Relaxed surfaces of Pt2B (P63/mmc)

Miller indices refer to the conventional cell with roughly a = 2.9 Å, c = 10.4 Å. A slab's termination, or an adsorbate's site, needn't be the most stable one. Unless it was free, the lattice is the bulk crystal's, which may come from another functional.

A (0001) slab (2 B and 4 Pt atoms), relaxed in RPBE:
6
Lattice="2.9594 0 0 -1.4797 2.5629 0 0 0 22.2443" pbc="T T F"
Pt 0 1.709 7.048
B 1.48 0.854 8.434
Pt 0 1.709 9.902
Pt 1.48 0.854 12.342
B 0 1.709 13.81
Pt 1.48 0.854 15.196

A (0001) slab with H added as an adsorbate (6 B, 1 H and 12 Pt atoms), relaxed in RPBE with the first 9 atoms held:
19
Lattice="0 5.1259 0 -4.4391 2.5629 0 0 0 22.2443" pbc="T T F"
Pt -2.959 1.709 5.798
Pt 0 1.709 5.798
Pt -1.48 4.272 5.798
B -1.48 0.854 7.184
B -2.959 3.417 7.184
B 0 3.417 7.184
Pt -2.959 1.709 8.652
Pt 0 1.709 8.652
Pt -1.48 4.272 8.652
Pt -1.48 0.854 11.049
Pt 0 3.417 11.049
Pt -2.959 3.417 11.228
B -0.035 1.729 12.516
B -1.445 4.291 12.516
B -2.959 6.795 12.516
Pt -1.48 0.854 13.905
Pt 0 3.417 13.905
Pt -2.959 3.417 13.968
H -2.959 3.417 15.56

A (0001) slab with H added as an adsorbate (6 B, 1 H and 12 Pt atoms), relaxed in RPBE with the first 9 atoms held:
19
Lattice="0 5.1259 0 -4.4391 2.5629 0 0 0 22.2443" pbc="T T F"
Pt -2.959 1.709 5.798
Pt 0 1.709 5.798
Pt -1.48 4.272 5.798
B -1.48 0.854 7.184
B -2.959 3.417 7.184
B 0 3.417 7.184
Pt -2.959 1.709 8.652
Pt 0 1.709 8.652
Pt -1.48 4.272 8.652
Pt -1.462 0.844 11.097
Pt -2.978 3.407 11.097
Pt 0 3.438 11.097
B -2.923 1.688 12.52
B 0 1.75 12.52
B -1.516 4.251 12.52
Pt -1.431 0.826 13.927
Pt -3.008 3.389 13.927
Pt 0 3.473 13.927
H 0 0 14.987
